Relaxed structures: P42/nmc ZrO2(001) on Fm-3m PbSe(110)

6 cells of ZrO2(001) on 3 of PbSe(110), with [100] along [1-1-2]; the film is strained by +4.7% and −1.3% in the plane and −0.3% along its normal. The learned potential PET-MAD placed the film on the substrate, for up to three pairs of terminations. DFT then relaxed up to 6 Å on each side of the interface, with the rest of the substrate held and the rest of the film rigid, and the same atoms of each slab alone.

The interface (84 O, 33 Pb, 33 Se and 42 Zr atoms), relaxed in r2SCAN+rVV10:
192
Lattice="4.3452 6.145 0 -8.6904 6.145 0 0 0 56" pbc="T T F"
Pb 0.002 0.197 7.422
Se -0.003 2.987 7.385
Pb -4.344 6.342 7.422
Pb 0.002 6.342 7.422
Se -4.348 9.132 7.385
Se -0.003 9.132 7.385
Pb -2.175 3.083 9.328
Pb 2.17 3.083 9.328
Pb -2.175 9.228 9.328
Se -6.516 6.138 9.352
Se -2.171 6.138 9.352
Se 2.174 6.138 9.352
Pb 0.001 0.026 11.736
Se 0.002 3.039 11.737
Pb -4.344 6.171 11.736
Pb 0.001 6.171 11.736
Se -4.343 9.184 11.737
Se 0.002 9.185 11.737
Pb -2.173 3.072 13.818
Pb 2.173 3.073 13.818
Se -6.518 6.145 13.818
Se -2.173 6.145 13.818
Se 2.173 6.145 13.818
Pb -2.173 9.217 13.818
Pb 0 0 15.991
Se -4.345 3.072 15.991
Se 0 3.072 15.991
Pb -4.345 6.145 15.991
Pb 0 6.145 15.991
Se -4.345 9.217 15.991
Pb -2.173 3.072 18.163
Pb 2.173 3.073 18.163
Se -6.518 6.145 18.163
Se -2.173 6.145 18.163
Se 2.173 6.145 18.163
Pb -2.173 9.217 18.163
Pb 0 0 20.336
Se -4.345 3.072 20.336
Se 0 3.072 20.336
Pb -4.345 6.145 20.336
Pb 0 6.145 20.336
Se -4.345 9.217 20.336
Pb -2.173 3.072 22.509
Pb 2.173 3.073 22.509
Se -6.518 6.145 22.509
Se -2.173 6.145 22.509
Se 2.173 6.145 22.509
Pb -2.173 9.217 22.509
Se -4.279 3.067 24.623
Pb -4.353 6.156 24.637
Pb 0.022 6.173 24.642
Pb 0.003 0.01 24.708
Se -0.049 3.065 24.728
Se -4.225 9.21 24.712
Se -2.285 6.144 26.817
Se 2.084 6.14 26.829
Pb -6.429 9.264 26.843
Pb -2.142 2.989 26.915
Se -6.538 6.171 26.885
Pb -2.017 9.305 26.926
Se -4.164 9.343 28.815
Pb -0.069 0.086 28.915
Se 0.156 2.935 28.919
Pb -4.192 6.482 28.985
Pb -0.361 5.976 29.086
Se 0.119 8.828 29.398
O -2.282 6.37 30.587
O -1.415 1.356 31.023
O -7.519 5.396 31.007
O 0.628 4.859 31.165
O -5.189 8.125 31.189
O -4.758 4.992 31.424
Zr -0.332 2.922 31.691
Zr -4.182 9.832 31.716
Zr -0.56 9.149 31.942
Zr -6.192 6.6 31.974
Zr 1.746 6.22 32.054
Zr -2.944 5.679 32.248
O -2.435 9.05 32.511
O -1.767 4.044 32.649
O 1.149 1.995 32.709
O 3.275 5.036 32.665
O 0.401 7.57 32.896
O -4.514 6.592 33.359
O -1.214 1.758 33.685
O -4.099 3.963 33.7
O -4.656 9.176 33.73
O 1.045 5.131 33.8
O -6.967 5.828 33.776
O -1.982 6.742 33.78
Zr 0.503 1.155 34.63
Zr -2.366 3.139 34.626
Zr -3.185 8.213 34.65
Zr 2.711 4.253 34.666
Zr -0.232 6.33 34.764
Zr -5.269 5.301 34.859
O 1.587 2.67 35.543
O -1.314 4.657 35.575
O 3.754 5.755 35.599
O -2.049 9.749 35.574
O 0.868 7.842 35.659
O -4.185 6.815 35.818
O -0.918 2.16 36.242
O -3.879 4.263 36.269
O 1.201 5.274 36.308
O -6.715 6.26 36.278
O -1.605 7.248 36.284
O -4.613 9.378 36.278
Zr 0.129 3.721 37.234
Zr -2.768 5.769 37.234
Zr 2.301 6.793 37.234
Zr -5.665 7.817 37.234
Zr -0.595 8.841 37.234
Zr -3.492 10.89 37.234
O 1.579 2.699 38.289
O -1.318 4.748 38.289
O 3.752 5.772 38.289
O -4.214 6.796 38.289
O 0.855 7.82 38.289
O -2.042 9.868 38.289
O -0.954 2.187 38.818
O -3.851 4.236 38.818
O 1.218 5.26 38.818
O -6.748 6.284 38.818
O -1.679 7.308 38.818
O -4.575 9.357 38.818
Zr 0.49 1.159 39.874
Zr -2.407 3.208 39.874
Zr 2.663 4.232 39.874
Zr -5.304 5.256 39.874
Zr -0.234 6.28 39.874
Zr -3.131 8.329 39.874
O 1.578 2.696 40.863
O -1.319 4.744 40.863
O 3.75 5.768 40.863
O -4.216 6.792 40.863
O 0.854 7.816 40.863
O -2.043 9.865 40.863
O -0.957 2.185 41.429
O -3.854 4.233 41.429
O 1.215 5.257 41.429
O -6.751 6.281 41.429
O -1.682 7.305 41.429
O -4.578 9.354 41.429
Zr 0.129 3.721 42.419
Zr -2.768 5.769 42.419
Zr 2.301 6.793 42.419
Zr -5.665 7.817 42.419
Zr -0.595 8.841 42.419
Zr -3.492 10.89 42.419
O 1.83 3.055 43.387
O -1.066 5.103 43.387
O 4.003 6.128 43.387
O -3.963 7.152 43.387
O 1.106 8.176 43.387
O -1.791 10.224 43.387
O -0.72 2.521 44.121
O -3.617 4.569 44.121
O 1.452 5.594 44.121
O -6.514 6.618 44.121
O -1.445 7.642 44.121
O -4.341 9.69 44.121
Zr 0.489 1.158 45.097
Zr -2.408 3.206 45.097
Zr 2.662 4.23 45.097
Zr -5.304 5.254 45.097
Zr -0.235 6.279 45.097
Zr -3.132 8.327 45.097
O 1.598 2.725 45.987
O -1.299 4.774 45.987
O 3.771 5.798 45.987
O -4.195 6.822 45.987
O 0.874 7.846 45.987
O -2.023 9.895 45.987
O -0.96 2.203 46.77
O -3.857 4.252 46.77
O 1.212 5.276 46.77
O -6.754 6.3 46.77
O -1.685 7.324 46.77
O -4.581 9.373 46.77
Zr 0.111 3.75 47.627
Zr -2.786 5.798 47.627
Zr 2.284 6.822 47.627
Zr -5.683 7.846 47.627
Zr -0.613 8.871 47.627
Zr -3.51 10.919 47.627
O 1.563 2.72 48.598
O -1.334 4.768 48.598
O 3.736 5.792 48.598
O -4.231 6.816 48.598
O 0.839 7.841 48.598
O -2.058 9.889 48.598

The strained slab of P42/nmc ZrO2(001) alone (84 O and 42 Zr atoms), relaxed in r2SCAN+rVV10:
126
Lattice="4.3452 6.145 0 -8.6904 6.145 0 0 0 30.72" pbc="T T F"
O -0.477 3.208 6.607
O 1.696 6.281 6.607
O -5.96 7.088 6.607
O -3.787 10.16 6.607
O -3.803 4.328 6.678
O -1.628 7.398 6.678
Zr -1.453 1.673 7.424
Zr 0.719 4.746 7.424
Zr -7.08 5.654 7.424
Zr -4.908 8.727 7.424
Zr -2.759 5.799 7.543
Zr -0.586 8.871 7.543
O -0.09 0.352 8.174
O 2.082 3.426 8.174
O -3.151 2.248 8.443
O -5.976 4.243 8.447
O -0.979 5.319 8.445
O -3.802 7.317 8.445
O -0.774 2.509 9.282
O -3.469 4.794 9.348
O 1.399 5.582 9.282
O -6.52 6.574 9.282
O -1.296 7.866 9.348
O -4.348 9.646 9.283
Zr 0.479 1.158 10.203
Zr 2.651 4.231 10.203
Zr -2.422 3.242 10.257
Zr -5.281 5.263 10.258
Zr -0.25 6.314 10.257
Zr -3.108 8.335 10.257
O 1.583 2.719 11.097
O 3.756 5.791 11.097
O -1.289 4.773 11.201
O -4.213 6.842 11.202
O 0.884 7.846 11.201
O -2.041 9.914 11.202
O -0.942 2.181 11.805
O -3.866 4.231 11.798
O 1.23 5.254 11.805
O -6.772 6.303 11.805
O -1.693 7.303 11.798
O -4.6 9.376 11.805
Zr 0.125 3.727 12.761
Zr -2.772 5.775 12.761
Zr 2.297 6.799 12.761
Zr -5.669 7.824 12.761
Zr -0.6 8.848 12.761
Zr -3.496 10.896 12.761
O 1.575 2.706 13.817
O -1.322 4.754 13.817
O 3.748 5.778 13.817
O -4.219 6.802 13.817
O 0.851 7.826 13.817
O -2.046 9.875 13.817
O -0.959 2.194 14.345
O -3.855 4.242 14.345
O 1.214 5.266 14.345
O -6.752 6.29 14.345
O -1.683 7.314 14.345
O -4.58 9.363 14.345
Zr 0.486 1.166 15.401
Zr -2.411 3.214 15.401
Zr 2.658 4.238 15.401
Zr -5.308 5.262 15.401
Zr -0.239 6.286 15.401
Zr -3.135 8.335 15.401
O 1.573 2.702 16.39
O -1.323 4.75 16.39
O 3.746 5.774 16.39
O -4.22 6.798 16.39
O 0.849 7.823 16.39
O -2.048 9.871 16.39
O -0.962 2.191 16.957
O -3.858 4.239 16.957
O 1.211 5.263 16.957
O -6.755 6.287 16.957
O -1.686 7.312 16.957
O -4.583 9.36 16.957
Zr 0.125 3.727 17.946
Zr -2.772 5.775 17.946
Zr 2.297 6.799 17.946
Zr -5.669 7.824 17.946
Zr -0.6 8.848 17.946
Zr -3.496 10.896 17.946
O 1.826 3.061 18.914
O -1.071 5.11 18.914
O 3.999 6.134 18.914
O -3.968 7.158 18.914
O 1.102 8.182 18.914
O -1.795 10.231 18.914
O -0.725 2.527 19.649
O -3.622 4.576 19.649
O 1.448 5.6 19.649
O -6.518 6.624 19.649
O -1.449 7.648 19.649
O -4.346 9.697 19.649
Zr 0.485 1.164 20.625
Zr -2.412 3.212 20.625
Zr 2.658 4.237 20.625
Zr -5.309 5.261 20.625
Zr -0.239 6.285 20.625
Zr -3.136 8.333 20.625
O 1.594 2.732 21.515
O -1.303 4.78 21.515
O 3.767 5.804 21.515
O -4.2 6.828 21.515
O 0.87 7.853 21.515
O -2.027 9.901 21.515
O -0.965 2.21 22.297
O -3.862 4.258 22.297
O 1.208 5.282 22.297
O -6.758 6.306 22.297
O -1.689 7.331 22.297
O -4.586 9.379 22.297
Zr 0.107 3.756 23.154
Zr -2.79 5.804 23.154
Zr 2.279 6.829 23.154
Zr -5.687 7.853 23.154
Zr -0.618 8.877 23.154
Zr -3.514 10.925 23.154
O 1.559 2.726 24.125
O -1.338 4.775 24.125
O 3.731 5.799 24.125
O -4.235 6.823 24.125
O 0.835 7.847 24.125
O -2.062 9.895 24.125
